Relaxed surfaces of LaNi2Ir3 (P6/mmm)

Miller indices refer to the conventional cell with roughly a = 5.3 Å, c = 4.0 Å. A slab's termination, or an adsorbate's site, needn't be the most stable one. Unless it was free, the lattice is the bulk crystal's, which may come from another functional.

A (10-10) slab (9 Ir, 3 La and 6 Ni atoms), relaxed in PBEsol with the first 6 atoms held:
18
Lattice="4.0222 0 0 0 5.2364 0 0 0 27.733" pbc="T T F"
Ir 2.011 0 12.355
La 0 2.618 12.355
Ni 0 0 13.866
Ir 2.011 1.309 14.622
Ir 2.011 3.927 14.622
Ni 0 2.618 15.378
Ir 2.011 2.618 7.835
La 0 0 7.981
Ni 0 2.618 9.297
Ir 2.011 1.315 10.079
Ir 2.011 3.922 10.079
Ni 0 0 10.86
La 0 0 16.845
Ir 2.011 2.618 16.898
Ni 0 2.618 18.575
Ir 2.011 1.269 19.071
Ir 2.011 3.967 19.071
Ni 0 0 19.634

A (11-21) slab (30 Ir, 10 La and 20 Ni atoms), relaxed in PBEsol:
60
Lattice="6.6029 0 0 -0.7475 13.1846 0 0 0 26.6114" pbc="T T F"
Ir 6.334 0.254 8.074
Ni 1.615 6.679 8.94
Ni -0.628 11.155 8.887
Ni 1.269 13.18 8.915
Ir 0.776 2.266 9.011
La 4.146 2.277 8.96
Ni 6.242 4.61 8.981
Ir 4.035 5.619 9
Ir 0.5 8.82 9.019
La 3.848 8.889 9.029
Ir 3.654 12.266 9.02
Ir 1.969 4.402 9.824
Ir 1.626 10.921 9.881
Ir 3.301 0.007 11.105
Ni 2.099 2.203 11.111
Ir 6.411 3.305 11.108
Ni 4.149 4.367 11.126
Ir 2.934 6.595 11.084
Ni 1.725 8.771 11.15
Ir 6.041 9.871 11.089
Ni 3.804 10.973 11.128
La -0.337 6.557 11.175
La -0.71 13.154 11.152
Ir 4.364 2.115 12.173
Ir 3.985 8.715 12.202
Ir 2.249 0.984 13.299
Ni 0.011 2.1 13.312
La 2.076 4.277 13.306
Ir 5.378 4.277 13.306
Ni 4.141 6.454 13.299
Ir 1.903 7.57 13.312
Ni -0.341 8.698 13.305
La 1.703 10.869 13.306
Ir 5.004 10.869 13.306
Ni 3.746 13.041 13.307
Ir -0.211 6.439 14.439
Ir -0.58 13.024 14.409
La 4.489 1.997 15.437
Ir 1.218 1.959 15.527
Ni 0.004 4.187 15.486
Ir 4.345 5.25 15.503
Ni 2.054 6.352 15.501
Ir 0.852 8.547 15.506
La 4.115 8.585 15.459
Ni -0.398 10.766 15.483
Ir 3.967 11.868 15.523
Ni 1.681 12.968 15.461
Ir 1.779 10.818 16.73
Ir 2.184 4.152 16.788
Ir 0.118 2.935 17.611
Ni 4.514 3.945 17.63
Ir 3.377 6.289 17.601
Ir -0.249 9.473 17.592
La -0.443 12.85 17.582
Ir 2.906 12.919 17.593
Ni 2.538 1.876 17.671
La 0.007 6.278 17.652
Ni 2.136 8.559 17.697
Ni 4.033 10.584 17.725
Ir 4.422 8.301 18.537

A (20-21) slab (36 Ir, 12 La and 24 Ni atoms), relaxed in PBEsol:
72
Lattice="9.5986 0 0 -2.8567 10.0757 0 0 0 27.4912" pbc="T T F"
La 6.575 10.022 8.113
Ni 3.31 3.66 8.639
Ni 1.954 8.719 8.562
Ir 6.489 0.526 8.916
Ir 1.001 2.949 8.851
Ir 5.694 2.917 8.882
Ir 4.952 5.543 8.886
Ir 4.375 7.987 8.921
Ir -0.396 8.115 8.882
Ni 6.789 7.178 9.141
Ni 8.098 2.473 9.164
La 3.434 0.951 9.802
La 1.947 6.013 9.824
Ni 6.892 4.67 10.194
Ni 5.289 9.672 10.555
Ir 0.255 1.423 10.751
Ir -0.363 3.988 10.759
Ir -1.082 6.483 10.752
Ir -1.913 8.982 10.751
Ir 2.904 8.972 10.803
Ir 4.409 3.982 10.851
Ni 2.019 3.25 11.067
Ni 0.513 8.356 11.158
La 6.768 1.961 11.799
La 5.377 6.923 11.772
Ni 1.981 0.538 12.356
Ni 0.502 5.6 12.517
Ir 3.653 2.376 12.741
Ir 2.889 4.92 12.736
Ir 7.681 4.89 12.667
Ir 2.196 7.41 12.756
Ir 1.518 9.971 12.762
Ir 6.33 9.971 12.787
Ni 3.92 9.25 13.049
Ni 5.287 4.242 13.146
La 0.536 2.856 13.723
La -0.936 7.916 13.768
Ni 3.912 6.531 14.346
Ni 5.279 1.522 14.442
Ir 2.868 0.801 14.704
Ir 7.681 0.801 14.73
Ir 7.002 3.363 14.735
Ir 1.517 5.882 14.824
Ir 6.309 5.853 14.755
Ir 5.546 8.396 14.75
Ni -0.901 5.172 14.974
Ni 0.476 0.159 15.135
La 3.822 3.849 15.719
La 2.431 8.812 15.692
Ni 8.685 2.416 16.334
Ni 7.18 7.522 16.424
Ir 4.79 6.79 16.64
Ir 1.513 1.79 16.74
Ir 6.295 1.8 16.688
Ir 0.682 4.289 16.74
Ir -0.037 6.784 16.732
Ir -0.654 9.349 16.74
Ni 3.91 1.101 16.936
Ni 2.307 6.103 17.297
La 7.252 4.76 17.667
La 5.765 9.822 17.689
Ni 1.101 8.299 18.327
Ni 2.41 3.594 18.35
Ir 5.566 0.171 18.575
Ir -0.004 2.658 18.61
Ir 4.823 2.785 18.571
Ir 4.247 5.229 18.605
Ir -1.401 7.824 18.641
Ir 3.505 7.855 18.609
Ni 7.244 2.054 18.93
Ni 5.889 7.113 18.852
La 2.624 0.75 19.378

A (10-11) slab (15 Ir, 5 La and 10 Ni atoms), relaxed in PBEsol with the first 11 atoms held:
30
Lattice="5.2364 0 0 2.6182 6.0616 0 0 0 29.6826" pbc="T T F"
La 5.236 2.669 12.835
Ir 3.927 5.7 12.835
Ir 6.546 5.7 12.835
Ni 2.618 1.538 13.838
Ir 2.618 4.003 14.34
Ni 5.236 0.407 14.841
Ir 1.309 2.307 15.844
Ir 3.927 2.307 15.844
La 5.236 5.338 15.844
Ni 2.618 4.207 16.847
Ir 5.236 0.611 17.349
Ni 5.236 2.4 7.913
Ir 5.236 4.813 8.481
Ni 2.618 1.139 8.796
Ir 1.364 3.077 9.768
Ir 3.873 3.077 9.768
La 5.236 0.029 9.855
Ni 5.236 4.912 10.892
Ir 2.618 1.331 11.304
Ni 2.618 3.802 11.831
Ni 5.236 3.054 17.887
La 2.618 1.935 18.818
Ir 3.925 4.967 18.854
Ir 6.548 4.967 18.854
Ni 5.236 0.801 19.848
Ir 5.236 3.311 20.402
Ni 5.236 5.813 20.83
La 2.618 4.564 21.686
Ir 1.343 1.62 21.764
Ir 3.893 1.62 21.764

A (30-31) slab (48 Ir, 16 La and 32 Ni atoms), relaxed in PBEsol:
96
Lattice="10.4728 0 0 2.6182 12.8906 0 0 0 26.96" pbc="T T F"
Ir 10.466 11.075 7.966
Ni 10.459 8.61 8.506
Ni 2.584 4.251 8.647
Ir 3.985 6.305 8.619
Ir 6.494 6.3 8.63
Ir 9.223 6.393 8.648
Ir 11.722 6.401 8.633
Ni 7.883 4.227 8.728
La 7.915 12.816 8.726
La 13.027 12.832 8.72
Ni 5.241 8.448 8.858
Ir 7.854 1.863 9.224
Ir 2.618 1.919 9.251
Ni 2.709 8.133 9.699
Ni 7.768 8.146 9.678
Ir 9.125 10.214 9.909
Ir 11.824 10.207 9.893
Ni 5.232 12.37 9.949
La 5.229 3.819 10.005
La 10.479 3.848 9.999
Ir 3.977 10.261 9.972
Ir 6.496 10.263 9.982
Ni 10.479 12.354 10.044
Ir 2.623 5.69 10.692
Ir 7.851 5.725 10.72
Ir 1.299 1.118 11.323
Ir 3.935 1.113 11.325
Ni 2.621 3.273 11.333
Ni 7.849 3.291 11.281
La 10.466 7.591 11.311
Ir 6.548 1.136 11.36
Ir 9.163 1.143 11.361
La 5.245 7.523 11.418
Ni 2.578 11.849 11.368
Ni 7.892 11.838 11.389
Ir 2.645 9.398 12.001
Ir 7.829 9.371 12.002
Ir 1.289 4.865 12.749
Ni 5.209 2.712 12.83
Ni 10.502 2.713 12.836
Ir 6.538 4.838 12.795
Ir 9.176 4.837 12.773
Ir 3.94 4.864 12.771
Ni 2.603 7.012 12.767
Ni 7.872 6.983 12.837
La 5.234 11.303 12.787
La 10.475 11.262 12.806
Ir 5.24 0.289 13.483
Ir 10.47 0.285 13.477
Ni 10.456 6.482 14.123
Ni 2.646 10.753 14.13
Ni 7.826 10.752 14.124
La 2.62 2.162 14.173
La 7.853 2.203 14.154
Ni 5.252 6.453 14.193
Ir 3.915 8.601 14.189
Ir 6.566 8.6 14.211
Ir 9.152 8.628 14.187
Ir 11.789 8.627 14.165
Ir 5.21 4.067 14.959
Ir 10.498 4.094 14.958
La 2.61 5.942 15.542
Ni 5.277 1.616 15.592
Ni 10.436 1.627 15.571
La 7.861 5.874 15.649
Ni 5.233 10.192 15.627
Ir 6.556 12.347 15.637
Ir 9.165 12.322 15.599
Ir 11.78 12.329 15.6
Ir 3.92 12.352 15.635
Ni 10.478 10.174 15.679
Ir 10.477 7.74 16.24
Ir 5.232 7.775 16.268
Ni 7.848 1.11 16.916
Ni 2.623 1.095 17.011
Ir 1.359 3.202 16.978
Ir 3.878 3.204 16.988
La 2.626 9.646 16.955
La 7.849 9.617 16.961
Ir 6.504 3.258 17.067
Ir 9.203 3.251 17.051
Ni 5.146 5.332 17.261
Ni 10.559 5.319 17.282
Ir 5.236 11.546 17.709
Ir 10.473 11.602 17.736
Ni 2.613 5.016 18.102
La 5.3 0.633 18.24
La 10.413 0.649 18.234
Ni 10.445 9.238 18.232
Ir 6.606 7.064 18.327
Ir 9.104 7.072 18.312
Ir 3.87 7.16 18.341
Ir 11.833 7.165 18.33
Ni 5.27 9.214 18.313
Ni 7.868 4.855 18.453
Ir 7.862 2.39 18.994

A (0001) slab (12 Ir, 4 La and 8 Ni atoms), relaxed in PBEsol with the first 12 atoms held:
24
Lattice="5.2364 0 0 -2.6182 4.5349 0 0 0 29.7177" pbc="T T F"
La 0 0 11.842
Ni 2.618 1.512 11.842
Ni 0 3.023 11.842
Ir 2.618 0 13.853
Ir -1.309 2.267 13.853
Ir 1.309 2.267 13.853
La 0 0 15.864
Ni 2.618 1.512 15.864
Ni 0 3.023 15.864
Ir 2.618 0 17.875
Ir -1.309 2.267 17.875
Ir 1.309 2.267 17.875
Ni 2.618 1.512 7.852
Ni 0 3.023 7.852
La 0 0 8.016
Ir 2.618 0 9.826
Ir -1.309 2.267 9.826
Ir 1.309 2.267 9.826
Ni 2.618 1.512 19.863
Ni 0 3.023 19.863
La 0 0 20.006
Ir 2.618 0 21.839
Ir -1.309 2.267 21.839
Ir 1.309 2.267 21.839

A (21-32) slab (48 Ir, 16 La and 32 Ni atoms), relaxed in PBEsol:
96
Lattice="6.6029 0 0 -3.1977 22.1774 0 0 0 26.0761" pbc="T T F"
Ir 3.208 0.028 7.959
La 6.519 0.07 8.103
Ni 3.648 13.442 8.241
Ni 2.149 2.141 8.363
Ir -0.243 3.197 8.608
Ir 1.409 14.447 8.579
Ni -0.814 15.349 8.643
Ir -0.956 19.915 8.615
Ir 4.055 8.604 8.692
Ni 4.164 4.216 8.788
Ir -1.874 17.644 9.118
La 1.282 17.623 9.146
La -0.341 6.463 9.226
Ir 3.012 6.474 9.289
Ni 1.762 8.694 9.57
Ir 3.536 15.382 9.626
Ni 3.441 19.714 9.612
Ir 1.837 4.219 9.663
Ir 1.162 20.807 9.754
Ir -0.619 9.54 9.875
Ni 3.659 10.707 9.853
Ni -1.123 21.887 10.104
Ir 2.521 12.892 10.303
La -0.787 12.895 10.381
Ir 0.865 1.854 10.487
La 4.128 1.889 10.539
Ni -0.336 4.014 10.947
Ir 1.418 10.702 10.942
Ni 1.323 15.09 10.883
Ir -0.94 16.156 11.001
Ir 4 5.055 11.136
Ir 3.203 21.731 11.126
Ni 3.397 17.312 11.21
Ni 1.708 6.104 11.399
Ir 2.108 19.397 11.709
Ir 0.503 8.256 11.756
La 3.735 8.303 11.807
La -1.127 19.388 11.779
Ni 0.897 21.557 12.131
Ni -0.758 10.43 12.172
Ir 3.593 11.534 12.278
Ir 1.134 17.081 12.341
Ir -0.559 5.994 12.438
Ir 1.883 0.49 12.455
Ni 1.333 12.627 12.546
Ni 6.229 1.546 12.656
La 3.416 14.761 12.946
Ir 0.084 14.75 12.968
La 1.692 3.669 13.13
Ir 5.024 3.68 13.108
Ni -1.121 16.883 13.42
Ni 3.775 5.803 13.53
Ir -0.936 12.435 13.639
Ir 3.224 17.94 13.621
Ir 3.974 1.349 13.735
Ir 1.515 6.895 13.798
Ni -0.737 7.999 13.905
Ni 1.013 19.049 13.945
La 1.373 10.127 14.269
Ir 4.605 10.173 14.32
La 3.038 21.219 14.297
Ir -0.198 21.21 14.367
Ni 3.399 12.326 14.677
Ni 1.71 1.117 14.867
Ir 1.108 13.375 14.94
Ir -1.292 18.876 14.95
Ir 6.048 2.274 15.075
Ir 3.69 7.728 15.135
Ni -1.159 14.415 15.129
Ni 3.785 3.34 15.193
La 0.98 16.541 15.537
Ir -2.36 16.575 15.589
La -0.708 5.534 15.695
Ir 2.587 5.537 15.774
Ni 3.033 18.72 15.972
Ni 1.448 7.723 16.223
Ir -0.876 8.89 16.202
Ir 0.748 19.8 16.322
Ir 3.271 14.211 16.413
Ir 1.572 3.047 16.45
Ni 3.345 9.736 16.506
Ni -1.531 20.893 16.464
Ir 2.095 11.955 16.787
La 3.826 0.806 16.93
La -1.154 11.967 16.851
Ir 0.379 0.785 16.958
Ni 0.944 14.213 17.288
Ni 5.922 3.08 17.433
Ir 1.053 9.825 17.384
Ir 3.699 3.982 17.497
Ir -1.252 15.232 17.468
Ir 2.866 20.692 17.461
Ni 2.958 16.288 17.713
Ni 1.46 4.987 17.835
La -1.411 18.36 17.973
Ir 1.9 18.401 18.117

A (21-31) slab (42 Ir, 14 La and 28 Ni atoms), relaxed in PBEsol:
84
Lattice="9.5986 0 0 -3.8852 12.6213 0 0 0 26.6777" pbc="T T F"
Ir -0.333 2.503 7.902
Ni 7.52 4.095 8.278
Ni 5.656 10.524 8.307
La 6.241 1.442 8.714
Ir 5.262 4.684 8.667
Ir 0.41 4.77 8.739
Ir 3.353 11.019 8.674
Ir -1.578 11.06 8.744
La 4.202 7.812 8.767
Ni 2.79 5.11 9.132
Ni 0.856 11.367 9.085
Ir 3.112 0.645 9.514
Ni 1.548 2.645 9.5
Ir 1.119 7.001 9.485
Ni -0.405 9.066 9.602
Ir 3.906 3.08 10.06
Ir 1.986 9.41 10.097
La 0.047 0.071 10.189
La -1.895 6.342 10.228
Ir -2.845 9.5 10.21
Ir -0.915 3.123 10.258
Ni 6.28 3.684 10.682
Ni 4.338 10.037 10.715
Ir 4.55 5.541 10.949
Ir 2.589 11.86 10.948
Ni 2.849 7.343 11.248
Ni 4.819 1.076 11.252
Ir 7.205 1.605 11.739
Ir 0.441 7.938 11.729
Ir 5.267 7.915 11.701
Ir 2.395 1.661 11.758
La 1.46 4.748 11.777
La -0.465 11.09 11.798
Ni -0.007 2.173 12.325
Ni -1.942 8.48 12.31
Ir 6.001 10.334 12.528
Ir 7.907 4.033 12.552
Ni 6.224 5.856 12.824
Ni 4.284 12.143 12.795
Ir 0.971 0.103 13.339
Ir 5.771 0.103 13.339
La 4.793 3.276 13.338
Ir -0.971 6.414 13.339
Ir 3.828 6.414 13.339
La 2.863 9.552 13.339
Ni 3.372 0.685 13.882
Ni 1.432 6.972 13.854
Ir -0.251 8.795 14.125
Ir 1.655 2.494 14.15
Ni -0.001 4.349 14.367
Ni -1.935 10.656 14.353
La 8.121 1.738 14.88
Ir 7.215 4.891 14.949
La 6.196 8.08 14.9
Ir 0.451 11.224 14.939
Ir 5.26 11.168 14.92
Ir 2.389 4.913 14.976
Ni 4.807 5.485 15.43
Ni 2.836 11.752 15.426
Ir 5.067 0.968 15.73
Ir 3.106 7.288 15.728
Ni 3.318 2.791 15.962
Ni 1.376 9.144 15.996
La -0.048 6.486 16.449
Ir -1.027 9.705 16.419
La 1.895 0.136 16.489
Ir 0.902 3.328 16.468
Ir 5.67 3.418 16.581
Ir 3.75 9.748 16.618
Ni 8.061 3.762 17.075
Ir 6.537 5.827 17.192
Ni 6.108 10.183 17.177
Ir 4.544 12.183 17.163
Ni 4.866 7.718 17.546
Ni 6.8 1.461 17.593
Ir -0.364 1.768 17.934
La 3.454 5.017 17.91
Ir -2.353 8.058 17.939
Ir 4.303 1.809 18.004
Ir 2.394 8.145 18.011
La 1.415 11.387 17.963
Ni 2 2.305 18.371
Ni 0.136 8.733 18.399
Ir -1.609 10.326 18.776

A (11-20) slab (30 Ir, 10 La and 20 Ni atoms), relaxed in PBEsol:
60
Lattice="8.0444 0 0 0 9.0697 0 0 0 28.7311" pbc="T T F"
Ir 6.033 2.278 7.995
Ir 6.033 6.792 7.995
Ir 6.033 0 9.115
Ni 0.023 1.447 9.115
Ni 3.999 1.447 9.115
Ni 0.023 7.623 9.115
Ni 3.999 7.623 9.115
La 4.126 4.535 9.235
La 7.94 4.535 9.235
Ir 2.011 0 9.275
Ir 2.011 2.205 10.414
Ir 2.011 6.865 10.414
Ir 6.033 2.282 10.482
Ir 6.033 6.788 10.482
Ir 2.011 4.535 11.602
Ni 4.026 3.017 11.745
Ni 8.041 3.017 11.745
Ni 4.026 6.053 11.745
Ni 8.041 6.053 11.745
La 4.072 0 11.757
La 7.995 0 11.757
Ir 6.033 4.535 11.802
Ir 2.011 2.244 12.987
Ir 2.011 6.826 12.987
Ir 6.033 2.259 13.083
Ir 6.033 6.811 13.083
Ir 2.011 0 14.297
Ir 6.033 0 14.434
Ni 0 1.523 14.366
Ni 4.022 1.523 14.366
La 0 4.535 14.366
La 4.022 4.535 14.366
Ni 0 7.546 14.366
Ni 4.022 7.546 14.366
Ir 2.011 2.259 15.648
Ir 2.011 6.811 15.648
Ir 6.033 2.244 15.744
Ir 6.033 6.826 15.744
Ir 2.011 4.535 16.929
La 0.05 0 16.974
La 3.972 0 16.974
Ni 0.004 3.017 16.986
Ni 4.018 3.017 16.986
Ni 0.004 6.053 16.986
Ni 4.018 6.053 16.986
Ir 6.033 4.535 17.129
Ir 2.011 2.282 18.249
Ir 2.011 6.788 18.249
Ir 6.033 2.205 18.317
Ir 6.033 6.865 18.317
Ir 6.033 0 19.456
La 0.104 4.535 19.497
La 3.918 4.535 19.497
Ir 2.011 0 19.616
Ni 4.045 1.447 19.616
Ni 8.021 1.447 19.616
Ni 4.045 7.623 19.616
Ni 8.021 7.623 19.616
Ir 2.011 2.278 20.736
Ir 2.011 6.792 20.736

A (21-30) slab (36 Ir, 12 La and 24 Ni atoms), relaxed in PBEsol:
72
Lattice="8.0444 0 0 0 13.8543 0 0 0 25.9241" pbc="T T F"
Ir 2.012 7.05 7.965
La 0 13.757 8.163
Ni 0.009 10.587 8.515
Ir 1.85 2.506 8.736
Ir 6.195 2.484 8.726
Ir 2.1 9.457 8.818
Ni 4.021 10.985 8.766
Ni 4.049 7.926 8.941
Ni 8.03 8.064 8.932
Ir 5.975 9.424 8.857
La 0.053 4.975 9.513
La 3.956 4.939 9.594
Ir 1.878 11.827 9.611
Ir 6.158 11.791 9.615
Ni 4.021 1.909 9.836
Ni 8.041 2.014 10.241
Ir 6.029 0.483 10.321
Ir 2.011 0.506 10.357
Ir 2.002 7.442 10.443
Ir 6.039 7.456 10.352
Ni 4.017 12.851 10.418
Ni 8.041 12.937 10.871
Ir 2.099 2.968 11.235
Ir 5.939 2.955 11.221
La 0.025 9.886 11.323
La 4.008 9.928 11.363
Ni 0 6.917 11.782
Ni 4.018 6.933 11.782
Ir 6.025 5.415 11.993
Ir 2.014 5.429 12.081
Ir 2.098 12.413 12.121
Ir 5.942 12.427 12.116
Ni 8.042 3.9 12.226
Ni 4.021 3.938 12.483
La 4.021 0.97 12.851
Ir 6.034 7.914 12.919
Ir 2.012 7.919 13.005
La 8.043 1.009 13.073
Ni 8.043 11.896 13.442
Ni 4.02 11.934 13.698
Ir 1.92 3.407 13.808
Ir 6.12 3.421 13.803
Ir 6.037 10.405 13.843
Ir 2.003 10.418 13.931
Ni 4.023 8.917 14.142
Ni 8.04 8.901 14.142
La 4.047 5.947 14.601
La 8.031 5.905 14.561
Ir 1.917 12.878 14.703
Ir 6.121 12.865 14.69
Ni 4.019 2.897 15.053
Ni 8.04 2.983 15.506
Ir 6.025 8.391 15.481
Ir 2.007 1.496 15.603
Ir 6.033 1.474 15.567
Ir 2.017 8.378 15.572
Ni 4.019 13.82 15.684
Ni -0.001 0.07 16.088
Ir 2.135 4.042 16.31
Ir 5.9 4.006 16.313
La 7.978 10.894 16.33
La 4.075 10.858 16.411
Ni 4.008 7.77 16.992
Ni 0.027 7.908 16.983
Ir 1.953 6.409 17.067
Ir 6.122 6.376 17.106
Ni 8.043 4.848 17.158
Ir 2.173 13.35 17.198
Ir 5.872 13.328 17.188
Ni 4.031 5.247 17.409
La 4.022 2.077 17.761
Ir 6.035 8.783 17.959

A (11-22) slab (21 Ir, 7 La and 14 Ni atoms), relaxed in PBEsol:
42
Lattice="6.6029 0 0 0 9.0697 0 0 0 26.8043" pbc="T T F"
Ir 6.457 2.412 7.96
Ni 1.967 1.505 8.709
Ni 2.076 7.626 8.726
La 2.18 4.441 8.766
Ir 5.368 4.548 8.788
Ir 4.357 2.245 9.403
Ir 4.281 6.675 9.461
Ir 3.37 0.005 10.12
Ni 0.023 6.083 10.157
La 6.555 9.06 10.215
Ni 0.021 3.01 10.285
Ir 2.283 2.253 11.031
Ir 2.245 6.775 10.994
Ni 4.563 1.511 11.777
Ir 1.26 4.539 11.804
La 4.56 4.537 11.847
Ni 4.529 7.548 11.803
Ir 0.201 2.258 12.626
Ir 0.196 6.835 12.59
La 2.45 0.011 13.402
Ir 5.752 0.006 13.402
Ni 2.45 3.037 13.402
Ni 2.45 6.075 13.402
Ir 4.7 2.258 14.179
Ir 4.704 6.835 14.215
Ni 0.337 1.511 15.027
La 0.341 4.537 14.957
Ir 3.64 4.539 15.001
Ni 0.371 7.548 15.002
Ir 2.617 2.253 15.773
Ir 2.655 6.775 15.81
Ni 4.879 3.01 16.519
Ni 4.877 6.083 16.647
La 4.948 9.06 16.59
Ir 1.531 0.005 16.684
Ir 0.619 6.675 17.344
Ir 0.543 2.245 17.401
La 2.72 4.441 18.038
Ir 6.135 4.548 18.016
Ni 2.933 1.505 18.096
Ni 2.824 7.626 18.078
Ir 5.046 2.412 18.844

A (10-12) slab (36 Ir, 12 La and 24 Ni atoms), relaxed in PBEsol:
72
Lattice="9.9216 0 0 0 10.4728 0 0 0 26.6705" pbc="T T F"
Ir 9.042 2.618 7.921
La 4.449 2.618 8.183
Ni 2.723 5.444 8.573
Ni 2.723 10.265 8.573
Ir 7.105 1.274 8.812
Ir 7.105 3.963 8.812
Ir 6.927 6.605 8.849
Ir 6.927 9.105 8.849
Ni 1.753 7.855 8.996
Ni 1.225 2.618 9.054
Ir 4.971 5.263 9.646
Ir 4.971 10.446 9.646
La 9.864 5.27 9.699
La 9.864 10.439 9.699
Ni 8.581 2.618 10.305
Ni 8.414 7.855 10.331
Ir 2.871 1.334 10.489
Ir 2.871 3.902 10.489
Ir 2.917 6.545 10.669
Ir 2.917 9.164 10.669
Ni 7.173 5.287 10.917
Ni 7.173 10.422 10.917
Ir 0.771 7.855 11.369
Ir 0.828 2.618 11.519
La 5.85 2.618 11.54
La 5.712 7.855 11.522
Ni 4.412 0.067 12.083
Ni 4.412 5.17 12.083
Ir 8.663 1.309 12.423
Ir 8.663 3.928 12.423
Ir 8.707 6.538 12.447
Ir 8.707 9.172 12.447
Ni 3.052 2.618 12.679
Ni 2.856 7.855 12.814
La 1.631 0.054 13.335
La 1.631 5.182 13.335
Ir 6.591 5.262 13.335
Ir 6.591 10.447 13.335
Ni 0.405 7.855 13.856
Ni 0.209 2.618 13.992
Ir 4.52 1.309 14.247
Ir 4.52 3.928 14.247
Ir 4.476 6.538 14.223
Ir 4.476 9.172 14.223
Ni 8.77 0.067 14.588
Ni 8.77 5.17 14.588
La 7.332 2.618 15.131
La 7.471 7.855 15.149
Ir 2.434 2.618 15.152
Ir 2.49 7.855 15.302
Ni 6.01 5.287 15.753
Ni 6.01 10.422 15.753
Ir 0.344 6.545 16.001
Ir 0.344 9.164 16.001
Ir 0.391 1.334 16.182
Ir 0.391 3.902 16.182
Ni 4.769 7.855 16.339
Ni 4.602 2.618 16.365
La 3.319 5.27 16.972
Ir 8.212 5.263 17.025
La 3.319 10.439 16.972
Ir 8.212 10.446 17.025
Ni 2.036 2.618 17.616
Ni 1.508 7.855 17.675
Ir 6.256 6.605 17.821
Ir 6.256 9.105 17.821
Ir 6.078 1.274 17.859
Ir 6.078 3.963 17.859
Ni 0.538 5.444 18.098
Ni 0.538 10.265 18.098
La 8.734 2.618 18.488
Ir 4.141 2.618 18.749
